Relaxed surfaces of NaZnSb (Pnma)

Miller indices refer to the conventional cell with roughly a = 7.8 Å, b = 4.6 Å, c = 7.9 Å. A slab's termination, or an adsorbate's site, needn't be the most stable one. Unless it was free, the lattice is the bulk crystal's, which may come from another functional.

A (100) slab (8 Na, 8 Sb and 8 Zn atoms), relaxed in r2SCAN:
24
Lattice="4.5453 0 0 0 7.9068 0 0 0 30.4099" pbc="T T F"
Na 1.136 6.356 7.633
Sb 3.409 4.71 8.932
Zn 1.136 3.314 9.028
Sb 1.136 0.766 9.635
Zn 3.409 7.27 10.035
Na 3.409 2.469 11.302
Na 1.136 5.493 11.378
Zn 1.136 0.67 12.511
Sb 3.409 7.145 12.937
Sb 1.136 3.188 13.572
Zn 3.409 4.633 13.998
Na 3.409 1.463 15.19
Na 1.136 6.444 15.22
Zn 1.136 3.273 16.412
Sb 3.409 4.719 16.838
Sb 1.136 0.761 17.473
Zn 3.409 7.237 17.899
Na 3.409 2.413 19.032
Na 1.136 5.437 19.108
Zn 1.136 0.637 20.375
Sb 3.409 7.141 20.775
Zn 3.409 4.593 21.382
Sb 1.136 3.196 21.478
Na 3.409 1.551 22.777

A (100) slab (8 Na, 8 Sb and 8 Zn atoms), relaxed in r2SCAN with the first 9 atoms held:
24
Lattice="4.5453 0 0 0 7.9068 0 0 0 29.2189" pbc="T T F"
Zn 1.136 0.671 12.538
Sb 3.409 7.133 12.938
Sb 1.136 3.179 13.605
Zn 3.409 4.624 14.005
Na 3.409 1.467 15.214
Na 1.136 6.44 15.231
Zn 1.136 3.283 16.439
Sb 3.409 4.728 16.84
Sb 1.136 0.774 17.507
Na 1.136 6.249 7.443
Na 3.409 1.702 7.574
Sb 3.409 4.686 8.938
Zn 1.136 3.323 9.223
Sb 1.136 0.696 9.508
Zn 3.409 7.23 10.173
Na 3.409 2.476 11.423
Na 1.136 5.464 11.465
Zn 3.409 7.311 18.081
Na 1.136 5.452 19.209
Na 3.409 2.335 19.265
Sb 3.409 7.161 20.841
Zn 1.136 0.658 21.075
Zn 3.409 4.567 21.45
Sb 1.136 3.25 21.535

A (101) slab (8 Na, 8 Sb and 8 Zn atoms), relaxed in r2SCAN:
24
Lattice="4.5453 0 0 0 11.1092 0 0 0 23.8803" pbc="T T F"
Na 3.409 4.539 7.123
Sb 1.136 2.256 7.31
Na 1.136 10.283 7.549
Sb 1.136 6.652 8.41
Zn 3.409 7.947 8.392
Zn 3.409 1.611 8.581
Zn 1.136 4.024 9.411
Sb 3.409 10.182 9.813
Zn 1.136 8.773 10.542
Na 1.136 1.19 10.793
Sb 3.409 3.495 10.856
Na 3.409 6.59 11.079
Na 1.136 4.665 12.801
Sb 1.136 7.76 13.024
Na 3.409 10.065 13.087
Zn 3.409 2.482 13.338
Sb 1.136 1.073 14.067
Zn 3.409 7.231 14.469
Zn 1.136 9.644 15.3
Zn 1.136 3.308 15.488
Sb 3.409 4.603 15.47
Na 3.409 0.972 16.332
Sb 3.409 8.999 16.57
Na 1.136 6.716 16.757

A (013) slab (20 Na, 20 Sb and 20 Zn atoms), relaxed in r2SCAN:
60
Lattice="7.8036 0 0 0 15.7625 0 0 0 24.8228" pbc="T T F"
Na 4.011 7.564 7.425
Na 7.694 15.445 7.425
Sb 1.638 2.423 7.508
Sb 2.264 10.304 7.508
Sb 6.264 5.344 7.881
Sb 5.441 13.225 7.881
Zn 6.942 2.83 8.238
Zn 1.071 4.932 8.208
Zn 4.764 10.711 8.238
Zn 2.831 12.813 8.208
Na 3.796 0.161 8.272
Na 0.106 8.043 8.272
Na 3.905 3.635 9.408
Na 7.8 11.517 9.408
Zn 1.193 1.37 9.984
Sb 2.388 6.466 9.989
Zn 2.709 9.252 9.984
Sb 1.513 14.347 9.989
Zn 5.247 6.45 10.135
Zn 6.458 14.331 10.135
Sb 6.09 1.316 10.242
Sb 5.615 9.197 10.242
Na 7.733 4.226 10.798
Na 3.973 12.107 10.798
Na 0.072 7.603 12.007
Na 3.83 15.485 12.007
Sb 2.266 2.534 12.206
Sb 1.636 10.415 12.206
Zn 5.035 2.665 12.395
Zn 2.769 5.199 12.428
Zn 6.671 10.547 12.395
Zn 1.133 13.08 12.428
Sb 5.538 5.331 12.617
Sb 6.168 13.212 12.617
Na 7.732 0.261 12.816
Na 3.974 8.142 12.816
Na 0.071 3.638 14.025
Na 3.831 11.52 14.025
Sb 1.713 6.548 14.581
Sb 2.189 14.429 14.581
Zn 2.556 1.414 14.688
Zn 1.346 9.295 14.688
Sb 5.415 1.398 14.833
Zn 6.61 6.494 14.839
Sb 6.29 9.279 14.833
Zn 5.095 14.375 14.839
Na 3.898 4.229 15.415
Na 0.004 12.11 15.415
Zn 6.732 2.932 16.615
Zn 0.862 5.035 16.585
Na 4.008 7.703 16.551
Zn 4.973 10.814 16.615
Zn 3.04 12.916 16.585
Na 7.697 15.584 16.551
Sb 1.54 2.521 16.942
Sb 2.362 10.402 16.942
Sb 6.166 5.442 17.314
Sb 5.54 13.323 17.314
Na 3.793 0.301 17.398
Na 0.109 8.182 17.398

A (010) slab (12 Na, 12 Sb and 12 Zn atoms), relaxed in r2SCAN:
36
Lattice="7.8036 0 0 0 7.9068 0 0 0 26.1833" pbc="T T F"
Sb 5.434 0.684 7.322
Sb 1.532 3.269 7.322
Na 3.875 5.46 7.396
Na 7.777 6.4 7.396
Zn 2.852 1.026 7.67
Zn 6.753 2.927 7.67
Sb 6.156 4.768 9.618
Sb 2.254 7.093 9.618
Zn 1.177 4.529 9.678
Zn 5.078 7.331 9.678
Na 0.083 1.357 9.822
Na 3.985 2.596 9.822
Zn 2.695 0.661 11.907
Zn 6.597 3.292 11.907
Na 3.896 5.45 11.934
Na 7.798 6.411 11.934
Sb 5.526 0.771 11.999
Sb 1.624 3.183 11.999
Na 0.006 1.496 14.249
Na 3.908 2.457 14.249
Sb 6.179 4.724 14.184
Sb 2.277 7.136 14.184
Zn 1.206 4.615 14.276
Zn 5.108 7.245 14.276
Na 3.819 5.31 16.362
Na 7.72 6.55 16.362
Zn 2.725 0.576 16.505
Zn 6.627 3.377 16.505
Sb 5.549 0.814 16.566
Sb 1.647 3.139 16.566
Zn 1.05 4.98 18.513
Zn 4.952 6.88 18.513
Na 0.027 1.507 18.787
Na 3.929 2.446 18.787
Sb 6.271 4.638 18.861
Sb 2.37 7.223 18.861
